Relaxed structures: amorphous Si61Al30P9 oxide

A learned potential made each cell by melting and quenching, and DFT then relaxed it at 0 K.

A cell of the glass, with its volume free (Al11O66P3Si21), relaxed in r2SCAN+rVV10:
101
Lattice="11.0388 0 0 0 11.0388 0 0 0 11.0388" pbc="T T T"
Si 0.101 3.493 0.059
O 5.428 6.999 0.249
Si 10.663 9.159 0.296
O 0.456 1.87 0.384
Si 5.593 8.624 0.39
O 7.291 0.331 0.772
O 7.459 5.295 0.81
O 5.289 2.018 1.001
O 4.301 9.348 1.039
O 9.442 9.909 0.997
Si 6.934 1.854 1.059
O 6.973 8.847 1.218
Si 6.021 5.906 1.281
O 4.985 4.65 1.392
O 0.603 8.459 1.379
O 2.213 0.397 1.463
O 0.614 4.004 1.534
O 2.878 3.243 1.641
Si 7.927 10.102 1.566
Si 4.519 3.181 1.809
Al 1.507 2.068 1.875
O 2.402 6.456 1.869
Al 3.342 10.185 2.208
Al 1.991 4.824 2.26
Si 1.452 7.63 2.443
O 7.561 2.39 2.463
O 6.07 6.647 2.704
O 7.973 10.37 3.124
O 2.348 8.847 3.218
O 4.226 0.113 3.344
O 0.743 1.896 3.423
O 4.674 2.803 3.357
O 0.513 6.766 3.464
O 10.584 10.778 3.91
O 2.226 4.522 4.002
Si 4.873 1.371 4.092
Si 7.459 2.446 4.101
O 9.13 5.547 4.063
O 9.525 8.184 4.06
Si 5.467 6.876 4.188
O 4.452 5.533 4.312
Si 10.134 6.759 4.312
Al 9.09 9.811 4.293
P 0.414 0.819 4.441
O 6.409 1.26 4.51
O 4.53 8.129 4.478
O 6.972 3.874 4.602
O 1.788 0.166 4.83
O 8.845 2.082 4.856
P 3.157 5.166 5.021
Al 2.917 8.507 4.972
Al 7.717 5.348 5.069
O 6.67 6.718 5.193
O 4.007 1.613 5.458
O 2.541 6.532 5.514
O 0.007 1.428 5.777
Si 2.944 0.538 5.886
O 10.62 6.44 5.889
O 8.701 10.055 5.919
O 1.527 8.605 6.109
O 3.64 10.096 6.088
O 3.38 4.29 6.222
Si 9.6 2.109 6.298
Al 1.117 6.884 6.648
O 8.2 5.385 6.804
O 10.014 3.511 6.869
Al 10.015 5.203 7.166
O 2.378 1.074 7.341
O 8.95 1.128 7.408
Si 9.087 10.514 7.384
O 5.466 8.977 7.506
O 5.687 5.152 7.593
O 0.98 5.297 7.586
Al 1.071 9.345 7.731
Si 4.122 9.801 7.696
O 10.647 10.241 7.747
Al 4.195 4.376 7.809
Si 7.133 5.673 8.041
O 0.567 7.745 8.196
O 4.52 0.275 8.283
O 4.073 2.685 8.382
O 2.734 9.427 8.393
O 7.98 9.793 8.381
P 3.424 1.354 8.508
O 7.157 7.241 8.469
Si 6.721 8.783 8.574
O 9.763 5.991 8.708
O 3.18 5.152 8.971
Si 1.603 5.071 9.103
O 7.567 4.743 9.29
Si 10.778 6.981 9.398
O 2.674 1.127 9.79
O 1.038 3.693 9.787
O 5.913 9.166 9.931
O 0.961 6.18 10.136
O 10.051 8.008 10.381
O 0.56 10.137 10.447
Si 8.051 4.266 10.727
Al 1.467 0.464 10.866
O 7.468 2.776 10.908
O 9.661 4.037 10.876

A cell of the glass, with its volume free (Al11O68P3Si22), relaxed in r2SCAN+rVV10:
104
Lattice="11.0948 0 0 0 11.0948 0 0 0 11.0948" pbc="T T T"
O 10.571 10.586 0.195
O 3.459 8.992 0.34
O 6.701 9.427 0.277
O 2.84 0.586 0.545
O 0.616 1.888 0.538
O 9.454 6.019 0.771
Si 1.268 3.298 0.925
O 1.001 8.525 0.866
O 4.109 4.803 1.026
Si 2.424 7.78 1.064
Si 8.447 1.968 1.246
Si 10.97 0.634 1.251
Al 5.5 1.601 1.421
O 0.131 4.279 1.437
O 7.13 1.134 1.52
Al 3.478 10.441 1.473
O 8.15 3.499 1.651
O 5.167 10.857 1.819
Si 6.474 9.805 1.854
O 9.69 1.274 2.009
Si 10.368 5.522 1.965
O 2.368 3.161 2.107
Si 3.792 3.886 2.37
O 0.745 10.969 2.375
O 3.089 7.561 2.503
O 7.905 9.925 2.524
O 4.928 2.775 2.561
O 6.916 5.651 2.651
O 0.278 6.606 2.672
O 5.727 8.522 2.674
Si 7.98 4.436 2.954
O 2.966 9.952 3.065
O 9.453 5.075 3.216
Al 6.547 7.075 3.557
Si 1.402 10.191 3.598
Al 4.128 8.536 3.692
O 3.579 4.774 3.761
O 0.82 8.755 4.033
O 7.693 3.505 4.224
Si 0.341 7.211 4.171
Al 7.999 10.05 4.24
O 4.951 6.931 4.415
O 7.627 8.255 4.554
O 6.659 10.99 4.725
O 1.428 0.106 4.806
O 9.879 7.277 4.783
Si 4.361 5.517 4.963
O 7.623 6.047 5.093
O 4.508 9.567 5.148
O 1.204 6.363 5.217
O 9.366 10.2 5.239
O 4.415 1.22 5.311
O 5.451 4.352 5.393
P 8.506 7.263 5.444
Si 5.265 10.948 5.501
Al 7.265 4.289 5.676
Al 4.92 2.712 5.977
Si 1.258 0.339 6.381
O 6.629 2.406 6.427
O 3.772 5.888 6.472
O 1.985 1.723 6.666
O 10.825 0.624 6.794
Si 9.596 10.688 6.753
Al 0.83 5.964 6.887
O 8.546 7.557 6.888
O 10.389 5.223 6.976
O 8.333 0.638 7.099
O 1.764 10.047 7.074
O 5.866 0.194 7.191
O 7.777 4.652 7.247
P 6.99 1.245 7.393
O 4.013 3.402 7.375
O 1.9 4.592 7.71
O 0.919 7.489 7.742
Si 3.525 4.948 7.772
O 9.801 9.557 7.831
Al 2.346 2.734 7.936
Si 9.184 4.899 7.962
Si 1.62 8.87 8.177
Al 9.207 8.077 8.605
O 3.148 8.458 8.633
O 9.442 3.455 8.729
O 7.089 1.903 8.78
O 9.028 6.165 9.03
O 7.602 8.685 9.157
O 2.743 1.852 9.314
O 3.903 5.256 9.313
Si 8.179 2.925 9.623
O 1.12 9.567 9.552
O 4.219 10.731 9.651
O 5.289 8.221 9.781
Si 3.969 9.161 9.803
O 7.491 4.24 10.218
O 10.067 8.216 10.155
Si 3.671 1.062 10.327
P 6.736 8.303 10.307
Al 8.291 5.754 10.636
O 8.778 1.948 10.75
O 2.014 4.023 10.741
Si 0.071 9.181 10.738
Si 3.196 5.136 10.816
O 4.927 1.884 10.902
O 7.052 6.979 10.945
O 2.53 6.584 11.093

A cell of the glass, with its volume free (Al10O67P4Si21), relaxed in r2SCAN+rVV10:
102
Lattice="11.3147 0 0 0 11.3147 0 0 0 11.3147" pbc="T T T"
O 8.295 4.696 0.034
O 4.019 7.933 0.377
Si 5.415 8.831 0.425
O 1.908 10.14 0.548
O 8.244 9.697 0.635
O 9.739 0.593 0.72
P 9.629 4.294 0.675
O 10.394 8.155 0.848
O 6.264 1.141 1.065
O 6.456 7.83 1.073
O 4.641 10.016 1.336
O 10.127 5.503 1.404
Al 3.019 9.129 1.403
Al 11.263 6.807 1.541
O 9.464 3.14 1.623
O 3.837 5.562 1.598
Si 9.214 8.861 1.675
O 1.414 5.874 1.769
Al 5.052 0.333 1.983
O 3.605 1.228 2.246
Al 9.819 1.512 2.166
O 2.395 3.658 2.335
P 2.608 5.203 2.397
Al 6.775 7.216 2.675
O 8.537 7.68 2.754
O 2.435 8.35 2.799
O 9.57 9.978 2.769
Si 3.48 2.597 3.045
O 4.896 3.39 3
O 11.168 1.16 3.177
O 6.505 5.591 3.179
O 11.245 7.571 3.203
O 8.457 1.201 3.416
O 5.621 11.01 3.508
O 5.858 8.434 3.599
O 0.758 10.048 3.709
Si 1.187 8.503 3.818
Si 5.876 4.309 3.926
O 2.787 5.561 3.884
Al 8.743 10.823 3.976
Al 9.748 7.254 4.138
Si 0.174 0.09 4.318
P 5.987 9.77 4.31
O 6.998 3.261 4.448
O 9.838 5.576 4.391
O 2.958 2.4 4.561
Si 8.179 2.231 4.738
O 7.449 9.954 4.697
O 9.562 3.036 4.915
O 4.963 4.772 5.187
O 10.052 11.099 5.17
O 1.301 8.003 5.305
O 1.219 0.574 5.415
Si 3.559 5.543 5.402
Si 9.897 4.492 5.547
O 5.081 9.716 5.527
O 9.583 8.149 5.588
Si 2.473 1.488 5.812
O 3.764 7.013 5.928
O 7.98 1.25 6.002
O 0.028 4.305 6.25
O 3.71 0.561 6.271
O 2.582 4.763 6.421
O 8.737 4.872 6.64
Al 2.402 7.86 6.626
Al 9.065 0.09 6.693
Si 4.171 10.389 6.721
O 1.894 2.411 6.998
Si 1.367 3.939 7.077
Si 9.217 8.548 7.093
O 2.953 9.446 7.063
O 8.367 9.899 7.195
O 10.311 0.284 7.946
O 1.671 6.956 7.931
O 8.55 7.278 7.854
O 5.238 10.52 7.931
Si 8.611 5.664 8.041
O 10.633 9.058 7.961
O 0.981 4.107 8.663
P 10.688 10.377 8.778
O 7.374 5.093 8.908
O 9.952 5.334 8.851
O 0.775 10.618 9.344
Si 1.882 6.846 9.503
Si 4.894 10.657 9.487
Si 11.234 4.834 9.629
O 3.319 10.45 9.697
O 5.21 0.833 10.002
O 3.186 6.047 9.969
O 9.744 10.209 9.965
O 1.765 8.327 10.124
O 7.76 0.534 10.313
O 0.623 6.108 10.321
O 5.748 9.525 10.326
Si 1.937 9.899 10.281
O 6.661 2.963 10.383
Si 6.945 4.551 10.378
Si 6.479 1.422 10.813
O 10.642 3.882 10.865
O 5.765 5.42 10.961
Si 8.849 10.975 11.118
Al 4.247 6.144 11.302

A cell of the glass, with its volume free (Al11O68P3Si22), relaxed in r2SCAN+rVV10:
104
Lattice="11.393 0 0 0 11.393 0 0 0 11.393" pbc="T T T"
Si 10.78 9.346 0.102
P 1.028 3.91 0.244
O 10.874 4.049 0.344
O 6.822 9.385 0.337
O 8.465 0.01 0.466
O 5.326 7.533 0.659
O 0.086 8.031 0.695
Si 9.648 3.109 0.874
O 1.966 9.842 0.896
Al 4.042 6.443 1.072
O 2.563 7.283 1.112
O 10.331 1.705 1.255
O 10.716 10.487 1.264
O 6.569 2.226 1.441
Si 1.499 8.396 1.442
Si 9.651 0.271 1.55
O 1.67 4.187 1.602
O 9.051 3.91 2.142
O 4.097 2.753 2.334
Al 3.127 4.167 2.568
Si 5.602 2.369 2.703
O 3.995 5.742 2.742
O 8.997 0.318 2.986
O 1.069 8.44 3.008
O 5.815 0.849 3.503
Si 9.614 4.256 3.614
O 6.123 3.485 3.743
O 9.631 5.877 3.848
O 11.063 3.613 3.864
Al 7.719 0.115 4.06
O 2.473 4.575 4.22
Al 3.46 6.162 4.457
O 7.466 9.887 4.534
O 4.175 10.254 4.471
Si 0.969 8.396 4.587
Si 4.72 0.334 4.702
O 8.549 3.705 4.695
O 3.549 1.476 4.783
Al 1.029 3.855 4.857
O 4.888 7.396 4.875
Si 7 3.931 5.026
O 2.47 7.749 5.015
Si 9.738 6.715 5.222
O 11.183 7.462 5.191
O 0.73 9.9 5.172
O 6.725 5.493 5.343
O 7.996 1.091 5.444
Al 3.945 8.842 5.446
O 8.53 7.706 5.523
O 1.379 2.362 5.899
Si 8.151 9.276 5.865
Si 5.63 6.446 6.025
O 5.539 0.57 6.081
O 0.604 4.951 6.144
O 4.221 5.479 6.128
O 9.625 9.938 6.154
Si 2.967 1.819 6.265
O 6.535 3.068 6.307
Si 11.141 10.339 6.424
Si 6.853 1.477 6.475
O 9.67 5.581 6.484
O 11.128 0.543 6.744
O 3.623 3.114 6.945
O 10.505 3.166 6.988
O 2.887 0.501 7.149
P 10.809 4.715 7.065
O 4.155 9.293 7.124
O 7.18 9.469 7.108
Si 0.28 1.976 7.171
O 5.933 7.204 7.339
Si 3.745 4.635 7.53
O 0.448 9.55 7.635
O 7.165 1.23 8.02
O 2.397 5.275 8.041
Al 5.774 8.87 7.964
Al 3.555 10.712 8.274
O 1.079 2.146 8.516
O 11.053 5.08 8.493
O 4.888 4.837 8.651
O 5.294 10.795 8.712
Si 0.992 9.006 9.041
Al 1.173 5.774 9.136
Si 6.592 0.26 9.163
O 0.871 7.445 9.189
O 2.568 9.451 9.259
O 7.731 10.555 9.525
O 5.735 8.347 9.699
Al 2.287 1.958 9.807
O 3.655 2.987 9.849
O 2.923 0.34 9.903
Si 4.653 4.195 10.164
O 0.186 9.861 10.173
O 6.373 1.173 10.474
O 6.13 3.745 10.658
O 1.424 4.976 10.65
Al 2.856 10.292 10.895
O 9.274 9.007 11.015
Si 8.093 10.09 11.011
O 1.351 2.494 11.206
O 8.484 2.857 11.179
P 5.539 8.73 11.153
Si 6.896 2.485 11.261
O 4.107 5.145 11.343
O 4.462 9.779 11.319

A cell of the glass, with its volume free (Al11O68P3Si22), relaxed in r2SCAN+rVV10:
104
Lattice="11.0305 0 0 0 11.0305 0 0 0 11.0305" pbc="T T T"
Si 10.153 8.212 0.033
Si 3.778 0.005 0.062
O 10.316 4.799 0.212
O 6.754 6.022 0.255
O 0.33 1.084 0.381
O 8.632 8.145 0.503
Si 7.397 9.254 0.531
Si 7.386 2.955 0.665
O 6.019 8.451 0.765
O 2.472 10.723 0.947
O 1.981 5.608 1.032
O 5.025 10.947 1.024
O 0.071 7.354 1.146
O 4.251 5.865 1.433
Si 1.107 0.316 1.546
Al 5.771 6.875 1.453
O 8.58 3.546 1.581
Si 9.986 4.3 1.665
O 7.603 10.301 1.736
O 6.245 2.861 1.828
O 0.051 3.191 2.135
O 0.331 10.231 2.346
Al 6.04 10.668 2.372
Al 2.895 5.457 2.566
O 1.645 1.432 2.71
O 2.417 3.764 2.823
O 10.171 5.535 2.751
Si 11.011 6.94 2.784
P 1.228 2.856 3.058
O 6.223 7.026 3.136
O 1.585 6.613 3.25
Si 6.176 2.619 3.439
O 5.629 1.055 3.572
O 10.567 8.063 3.77
O 5.894 9.595 3.779
Al 10.875 9.801 3.937
O 5.191 3.747 4.044
O 7.547 2.647 4.307
Si 6.377 8.095 4.33
O 3.397 5.601 4.406
O 9.404 10.55 4.378
O 0.718 2.952 4.478
Si 1.985 6.462 4.905
Al 5.503 0.013 5.082
O 7.83 7.981 5.103
O 1.121 10.283 5.063
Si 4.476 4.58 5.237
O 3.862 10.293 5.232
O 0.771 5.611 5.446
O 2.448 7.815 5.524
O 5.307 7.89 5.548
Al 0.006 4.074 5.664
O 7.063 10.821 5.711
Si 8.658 10.825 5.745
Si 8.318 2.689 5.753
O 9.336 3.911 5.778
Si 2.378 10.738 5.867
O 3.501 3.53 5.974
O 9.073 1.33 6.179
O 5.414 5.355 6.232
Al 3.847 8.6 6.186
O 2.34 1.23 6.335
O 5.202 1.235 6.574
Si 8.299 8.18 6.685
O 8.998 9.647 6.842
Si 2.486 2.701 6.87
O 7.101 2.868 6.911
O 1.047 3.46 6.982
O 2.784 9.841 7.225
Al 5.739 6.707 7.319
O 9.465 7.174 7.284
P 6.127 1.872 7.587
O 7.043 7.804 7.596
O 2.495 5.895 7.657
O 4.267 7.705 7.739
Al 1.327 4.735 8.249
O 10.666 5.09 8.235
O 6.904 0.872 8.445
O 2.794 2.948 8.466
O 5.312 2.72 8.592
Si 9.705 6.286 8.592
Si 3.041 7.071 8.619
Si 2.329 9.823 8.831
O 5.973 5.632 8.858
O 1.215 10.939 8.936
O 1.945 8.235 8.96
O 9.413 0.737 9.303
O 8.357 5.779 9.357
Si 3.988 2.794 9.569
Si 7.907 0.537 9.744
O 3.646 10.082 9.76
O 1.743 5.089 9.906
P 6.987 5.384 9.942
O 10.513 7.065 9.868
Al 10.889 0.174 10.003
O 3.695 6.69 10.061
O 7.485 10.062 10.141
O 7.094 3.871 10.336
O 3.787 1.509 10.456
O 4.037 4.062 10.551
O 10.682 9.589 10.616
O 7.547 1.533 10.987
Si 3.233 5.424 10.956
Al 0.562 5.883 10.96
